Relaxed surfaces of TaNbC2 (R-3m)

Miller indices refer to the conventional cell with roughly a = 3.2 Å, c = 15.5 Å. A slab's termination, or an adsorbate's site, needn't be the most stable one. Unless it was free, the lattice is the bulk crystal's, which may come from another functional.

A (10-14) slab (8 C, 4 Nb and 4 Ta atoms), relaxed in RPBE:
16
Lattice="3.1816 0 0 0 6.3652 0 0 0 21.6742" pbc="T T F"
C 0 3.198 7.406
C 0 6.353 7.425
Nb 1.591 1.598 7.613
Ta 1.591 4.772 7.599
C 1.591 4.789 9.65
C 1.591 1.575 9.68
Ta 0 0.007 9.783
Nb 0 3.173 9.782
Ta 1.591 1.583 11.892
Nb 1.591 4.783 11.892
C 0 0.015 11.994
C 0 3.167 12.024
Ta 0 3.184 14.075
Nb 0 6.358 14.061
C 1.591 1.602 14.249
C 1.591 4.757 14.269

A (10-14) slab with CO added as an adsorbate (17 C, 8 Nb, 1 O and 8 Ta atoms), relaxed in RPBE with the first 16 atoms held:
34
Lattice="6.3632 0 0 0 6.3652 0 0 0 21.6742" pbc="T T F"
C 0 3.198 6.156
C 3.182 3.198 6.156
C 0 6.353 6.175
C 3.182 6.353 6.175
Ta 1.591 4.772 6.349
Ta 4.772 4.772 6.349
Nb 1.591 1.598 6.363
Nb 4.772 1.598 6.363
C 1.591 1.575 8.43
C 4.772 1.575 8.43
C 1.591 4.789 8.4
C 4.772 4.789 8.4
Ta 0 0.007 8.533
Ta 3.182 0.007 8.533
Nb 0 3.173 8.532
Nb 3.182 3.173 8.532
C 0 0.017 10.746
C 3.182 0.009 10.737
Ta 1.551 1.628 10.657
Ta 4.812 1.628 10.657
C 0 3.162 10.723
Nb 1.534 4.733 10.659
Nb 4.829 4.733 10.659
C 3.182 3.17 10.774
Ta 3.182 3.18 12.82
Nb 0 6.364 12.81
Nb 3.182 6.356 12.79
Ta 0 3.188 12.931
C 1.603 1.591 12.992
C 4.76 1.591 12.992
C 1.6 4.767 13.011
C 4.763 4.767 13.01
C 6.362 3.175 15.143
O 6.361 3.174 16.296

A (10-14) slab with CO added as an adsorbate (17 C, 8 Nb, 1 O and 8 Ta atoms), relaxed in RPBE with the first 16 atoms held:
34
Lattice="6.3632 0 0 0 6.3652 0 0 0 21.6742" pbc="T T F"
C 0 3.198 6.156
C 3.182 3.198 6.156
C 0 6.353 6.175
C 3.182 6.353 6.175
Ta 1.591 4.772 6.349
Ta 4.772 4.772 6.349
Nb 1.591 1.598 6.363
Nb 4.772 1.598 6.363
C 1.591 1.575 8.43
C 4.772 1.575 8.43
C 1.591 4.789 8.4
C 4.772 4.789 8.4
Ta 0 0.007 8.533
Ta 3.182 0.007 8.533
Nb 0 3.173 8.532
Nb 3.182 3.173 8.532
C 0 0.017 10.704
C 3.182 0.009 10.748
Ta 1.555 1.545 10.66
Ta 4.808 1.545 10.66
Nb 1.539 4.819 10.666
Nb 4.824 4.819 10.665
C 0 3.162 10.781
C 3.181 3.169 10.765
Ta 3.182 3.181 12.808
Ta 6.362 3.172 12.829
Nb 3.183 6.36 12.813
Nb 6.362 6.349 12.922
C 1.602 1.611 12.996
C 4.761 1.61 12.996
C 1.602 4.744 13.014
C 4.762 4.744 13.014
C 6.361 6.316 15.151
O 6.359 6.277 16.303
